Relaxed structures: Pm-3m SrTiO3(100) on Fm-3m Ba2MgWO6(100)

2 cells of SrTiO3(100) on 1 of Ba2MgWO6(100), with [01-1] along [011]; the film is strained by +3.5% and +3.5% in the plane and −1.7% along its normal. The learned potential PET-MAD placed the film on the substrate, for up to three pairs of terminations. DFT then relaxed up to 6 Å on each side of the interface, with the rest of the substrate held and the rest of the film rigid, and the same atoms of each slab alone.

The interface (10 Ba, 5 Mg, 60 O, 10 Sr, 10 Ti and 5 W atoms), relaxed in r2SCAN+rVV10:
100
Lattice="5.7104 0 0 0 5.7104 0 0 0 50.4" pbc="T T F"
O 1.333 1.329 6.513
O 4.382 1.331 6.52
Mg 2.857 2.856 6.531
O 1.334 4.377 6.519
O 4.381 4.378 6.517
W 0.002 5.709 6.694
Ba 2.858 0.002 8.473
Ba 0.002 2.855 8.475
O 0.004 5.709 8.524
O 2.855 2.853 8.616
O 1.493 1.492 10.557
O 4.216 1.49 10.558
W 2.855 2.855 10.551
O 1.493 4.217 10.557
O 4.219 4.215 10.556
Mg 5.71 5.71 10.606
O 2.855 2.855 12.487
Ba 2.855 0 12.575
Ba 0 2.855 12.575
O 0 0 12.664
W 0 0 14.594
O 1.365 1.365 14.594
O 4.346 1.365 14.594
Mg 2.855 2.855 14.594
O 1.365 4.346 14.594
O 4.346 4.346 14.594
O 0 0 16.524
Ba 2.855 0 16.613
Ba 0 2.855 16.613
O 2.855 2.855 16.702
Mg 0 0 18.632
O 1.49 1.49 18.632
O 4.22 1.49 18.632
W 2.855 2.855 18.632
O 1.49 4.22 18.632
O 4.22 4.22 18.632
O 2.855 2.855 20.56
O 0.002 0.001 20.74
Ba 2.854 0 20.654
Ba 0 2.856 20.654
W 5.708 0 22.654
O 1.357 1.359 22.667
O 4.351 1.357 22.666
Mg 2.85 2.856 22.7
O 1.356 4.35 22.666
O 4.35 4.354 22.664
O 0.013 5.709 24.627
Ba 2.83 0.001 24.702
Ba 5.67 2.856 24.699
O 2.888 2.858 24.773
Ti 2.711 2.857 26.632
Ti 5.588 0.001 26.736
O 1.466 1.444 26.702
O 4.348 1.385 26.7
O 1.468 4.268 26.708
O 4.351 4.323 26.706
O 0.087 0.006 28.588
Sr 2.745 0.009 28.595
O 2.964 2.847 28.595
Sr 5.592 2.857 28.595
Ti 5.579 0.002 30.52
O 1.481 1.447 30.501
O 4.344 1.401 30.51
Ti 2.72 2.856 30.48
O 1.478 4.26 30.495
O 4.34 4.313 30.505
O 0.021 0.001 32.415
Sr 2.876 0.001 32.415
Sr 0.021 2.856 32.415
O 2.876 2.856 32.415
Ti 0.021 0.001 34.334
O 1.448 1.428 34.334
O 4.303 1.428 34.334
Ti 2.876 2.856 34.334
O 1.448 4.284 34.334
O 4.303 4.284 34.334
O 0.021 0.001 36.252
Sr 2.876 0.001 36.252
Sr 0.021 2.856 36.252
O 2.876 2.856 36.252
Ti 0.021 0.001 38.17
O 1.448 1.428 38.17
O 4.303 1.428 38.17
Ti 2.876 2.856 38.17
O 1.448 4.284 38.17
O 4.303 4.284 38.17
Sr 2.941 0.002 40.001
Sr 0.086 2.857 40.001
O 2.829 2.853 40.067
O 5.684 5.709 40.067
Ti 0.167 0.003 42.045
O 1.445 1.398 41.992
O 4.302 1.459 41.99
Ti 3.022 2.858 42.045
O 1.446 4.314 41.99
O 4.3 4.253 41.992
Sr 3.033 0.015 43.648
Sr 0.177 2.87 43.648
O 2.784 2.843 43.895
O 5.64 5.698 43.895

The strained slab of Pm-3m SrTiO3(100) alone (30 O, 10 Sr and 10 Ti atoms), relaxed in r2SCAN+rVV10:
50
Lattice="5.7104 0 0 0 5.7104 0 0 0 30.24" pbc="T T F"
O 4.393 1.39 6.531
O 1.537 1.47 6.529
O 1.537 4.242 6.536
O 4.392 4.329 6.535
Ti 5.568 0.005 6.602
Ti 2.713 2.857 6.601
Sr 2.766 0.004 8.284
Sr 5.622 2.862 8.284
O 0.104 0.007 8.409
O 2.959 2.851 8.409
Ti 5.571 0.005 10.34
O 4.357 1.409 10.331
O 1.502 1.451 10.331
Ti 2.716 2.857 10.34
O 1.494 4.254 10.326
O 4.349 4.316 10.326
O 0.024 0.003 12.238
Sr 2.879 0.003 12.238
Sr 0.024 2.858 12.238
O 2.879 2.858 12.238
Ti 0.024 0.003 14.156
O 1.452 1.43 14.156
O 4.307 1.43 14.156
Ti 2.879 2.858 14.156
O 1.452 4.285 14.156
O 4.307 4.285 14.156
O 0.024 0.003 16.075
Sr 2.879 0.003 16.075
Sr 0.024 2.858 16.075
O 2.879 2.858 16.075
Ti 0.024 0.003 17.993
O 1.452 1.43 17.993
O 4.307 1.43 17.993
Ti 2.879 2.858 17.993
O 1.452 4.285 17.993
O 4.307 4.285 17.993
Sr 2.945 0.004 19.823
Sr 0.09 2.859 19.823
O 5.688 0 19.89
O 2.832 2.855 19.89
O 1.448 1.4 21.815
O 4.305 1.46 21.813
O 1.45 4.316 21.813
O 4.303 4.255 21.815
Ti 0.17 0.005 21.867
Ti 3.025 2.86 21.867
Sr 3.036 0.017 23.471
Sr 0.181 2.872 23.471
O 2.788 2.844 23.718
O 5.643 5.7 23.718

The interface (10 Ba, 5 Mg, 60 O, 10 Sr, 10 Ti and 5 W atoms), relaxed in r2SCAN+rVV10:
100
Lattice="5.7104 0 0 0 5.7104 0 0 0 51.2" pbc="T T F"
O 5.702 5.709 6.877
Ba 2.865 0.004 7.061
Ba 0.002 2.854 7.06
O 2.856 2.852 7.089
Mg 0 0 8.921
O 1.496 1.495 9.014
O 4.215 1.493 9.016
W 2.856 2.856 9.02
O 1.496 4.214 9.013
O 4.217 4.213 9.013
Ba 2.857 0.002 11.048
Ba 0 2.856 11.048
O 2.856 2.855 10.952
O 0.001 5.708 11.14
W 0 0 13.062
O 1.365 1.365 13.062
O 4.346 1.365 13.062
Mg 2.855 2.855 13.062
O 1.365 4.346 13.062
O 4.346 4.346 13.062
O 0 0 14.992
Ba 2.855 0 15.081
Ba 0 2.855 15.081
O 2.855 2.855 15.17
Mg 0 0 17.1
O 1.49 1.49 17.1
O 4.22 1.49 17.1
W 2.855 2.855 17.1
O 1.49 4.22 17.1
O 4.22 4.22 17.1
O 2.855 2.855 19.03
Ba 2.855 0 19.119
Ba 0 2.855 19.119
O 0 0 19.208
W 5.709 -0.001 21.139
O 1.362 1.363 21.142
O 4.347 1.363 21.137
Mg 2.855 2.855 21.134
O 1.362 4.347 21.141
O 4.347 4.347 21.137
O 5.704 5.709 23.067
Ba 2.854 0.003 23.166
O 2.864 2.853 23.243
Ba 5.708 2.854 23.167
Mg 5.709 0.014 25.183
O 1.495 1.494 25.179
O 4.213 1.497 25.201
W 2.852 2.859 25.16
O 1.496 4.213 25.178
O 4.21 4.214 25.2
O 2.832 2.828 27.093
Sr 2.847 0.075 27.155
Sr 5.706 2.975 27.154
O 0.026 5.633 27.17
Ti 0.001 0.164 28.987
O 1.44 1.39 29.04
O 4.314 1.431 29.012
O 4.222 4.259 29.029
Ti 2.848 2.996 29.078
O 1.443 4.216 29.056
Sr 2.859 0.071 30.975
O 2.87 2.812 30.953
Sr 5.702 2.934 30.976
O 5.698 5.666 30.957
Ti 5.709 0.003 32.861
O 1.427 1.43 32.861
O 4.282 1.43 32.861
Ti 2.854 2.858 32.861
O 1.427 4.286 32.861
O 4.282 4.286 32.861
Sr 2.854 0.003 34.779
O 5.709 0.003 34.779
O 2.854 2.858 34.779
Sr 5.709 2.858 34.779
Ti 5.709 0.003 36.698
O 1.427 1.43 36.698
O 4.282 1.43 36.698
Ti 2.854 2.858 36.698
O 1.427 4.286 36.698
O 4.282 4.286 36.698
Sr 2.854 0.003 38.616
O 5.709 0.003 38.616
O 2.854 2.858 38.616
Sr 5.709 2.858 38.616
Ti 5.55 0.011 40.51
O 1.476 1.45 40.522
O 4.329 1.397 40.525
Ti 2.694 2.867 40.51
O 1.474 4.252 40.525
O 4.331 4.305 40.522
O 2.904 2.817 42.443
O 0.049 5.672 42.443
Sr 2.793 0.094 42.57
Sr 5.649 2.949 42.57
Ti 5.702 0.172 44.252
O 1.391 1.361 44.34
O 4.324 1.353 44.317
Ti 2.846 3.027 44.252
O 1.469 4.208 44.317
O 4.247 4.217 44.34

The strained slab of Pm-3m SrTiO3(100) alone (30 O, 10 Sr and 10 Ti atoms), relaxed in r2SCAN+rVV10:
50
Lattice="5.7104 0 0 0 5.7104 0 0 0 30.24" pbc="T T F"
O 2.772 2.769 6.515
O 0.078 5.625 6.515
Sr 2.807 0.147 6.766
Sr 0.042 3.002 6.766
Ti 5.704 0.14 8.369
O 4.31 1.432 8.388
Ti 2.856 2.995 8.369
O 4.25 4.287 8.388
O 1.394 1.424 8.457
O 1.456 4.279 8.457
O 2.877 2.813 10.34
O 5.684 5.668 10.34
Sr 2.852 0.053 10.412
Sr 5.706 2.908 10.412
O 1.425 1.425 12.243
O 4.28 1.425 12.243
Ti 2.853 2.853 12.243
O 1.425 4.28 12.243
O 4.28 4.28 12.243
Ti 5.708 5.708 12.243
O 2.853 2.853 14.161
Sr 5.708 2.853 14.161
Sr 2.853 5.708 14.161
O 5.708 5.708 14.161
O 1.425 1.425 16.08
O 4.28 1.425 16.08
Ti 2.853 2.853 16.08
O 1.425 4.28 16.08
O 4.28 4.28 16.08
Ti 5.708 5.708 16.08
O 2.853 2.853 17.998
Sr 5.708 2.853 17.998
Sr 2.853 5.708 17.998
O 5.708 5.708 17.998
Ti 5.548 0.006 19.891
O 1.474 1.444 19.903
O 4.328 1.392 19.907
Ti 2.693 2.861 19.891
O 1.473 4.247 19.907
O 4.33 4.3 19.903
O 2.903 2.812 21.825
O 0.048 5.667 21.825
Sr 2.792 0.089 21.952
Sr 5.647 2.944 21.952
Ti 5.7 0.167 23.634
Ti 2.845 3.022 23.634
O 4.323 1.347 23.699
O 1.39 1.356 23.721
O 1.467 4.203 23.699
O 4.245 4.211 23.721

The interface (10 Ba, 5 Mg, 60 O, 10 Sr, 10 Ti and 5 W atoms), relaxed in r2SCAN+rVV10:
100
Lattice="5.7104 0 0 0 5.7104 0 0 0 51.2" pbc="T T F"
O 5.702 5.709 6.8
Ba 2.865 0.004 6.984
Ba 0.002 2.854 6.983
O 2.856 2.852 7.012
Mg 0 0 8.844
O 1.496 1.495 8.938
O 4.215 1.493 8.939
W 2.856 2.856 8.943
O 1.496 4.214 8.937
O 4.217 4.213 8.936
O 2.856 2.855 10.875
Ba 2.857 0.002 10.971
Ba 0 2.856 10.971
O 0.001 5.708 11.063
W 0 0 12.985
O 1.365 1.365 12.985
O 4.346 1.365 12.985
Mg 2.855 2.855 12.985
O 1.365 4.346 12.985
O 4.346 4.346 12.985
O 0 0 14.915
Ba 2.855 0 15.004
Ba 0 2.855 15.004
O 2.855 2.855 15.093
Mg 0 0 17.023
O 1.49 1.49 17.023
O 4.22 1.49 17.023
W 2.855 2.855 17.023
O 1.49 4.22 17.023
O 4.22 4.22 17.023
Ba 2.855 0 19.042
Ba 0 2.855 19.042
O 2.855 2.855 18.953
O 0 0 19.131
O 4.349 1.361 21.043
O 1.362 4.349 21.049
W 0 0 21.059
O 1.363 1.363 21.076
Mg 2.856 2.854 21.051
O 4.347 4.347 21.077
O 5.706 0.005 22.995
Ba 0.002 2.849 23.102
Ba 2.861 5.708 23.102
O 2.86 2.85 23.15
O 4.171 1.54 24.949
O 1.52 4.188 24.904
W 2.857 2.853 25.059
Mg 0.044 5.664 25.063
O 1.456 1.505 25.259
O 4.204 4.258 25.256
O 2.792 2.925 27.06
O 5.619 0.091 27.156
Ti 1.125 1.613 27.252
Ti 4.084 4.575 27.253
O 2.796 0.035 27.404
O 5.661 2.898 27.388
O 1.434 1.542 29.116
Sr 4.045 1.626 29.076
O 4.237 4.313 29.114
Sr 1.222 4.428 29.072
O 2.821 0.098 31.032
O 5.67 0.111 30.997
Ti 1.177 1.545 31.028
O 5.639 2.917 31.041
O 2.778 3.004 31.038
Ti 4.031 4.403 31.031
O 1.332 1.533 32.939
Sr 4.187 1.533 32.939
Sr 1.332 4.388 32.939
O 4.187 4.388 32.939
O 2.76 0.105 34.858
O 5.615 0.105 34.858
Ti 1.332 1.533 34.858
O 2.76 2.96 34.858
O 5.615 2.96 34.858
Ti 4.187 4.388 34.858
O 1.332 1.533 36.776
Sr 4.187 1.533 36.776
Sr 1.332 4.388 36.776
O 4.187 4.388 36.776
O 2.76 0.105 38.694
O 5.615 0.105 38.694
Ti 1.332 1.533 38.694
O 2.76 2.96 38.694
O 5.615 2.96 38.694
Ti 4.187 4.388 38.694
Sr 4.253 1.534 40.525
Sr 1.398 4.389 40.525
O 1.285 1.53 40.591
O 4.14 4.385 40.591
O 2.758 0.135 42.514
O 5.611 0.075 42.516
O 2.756 2.93 42.516
O 5.613 2.99 42.514
Ti 1.478 1.535 42.569
Ti 4.333 4.39 42.569
Sr 4.344 1.547 44.172
Sr 1.489 4.402 44.172
O 1.241 1.519 44.419
O 4.096 4.374 44.419
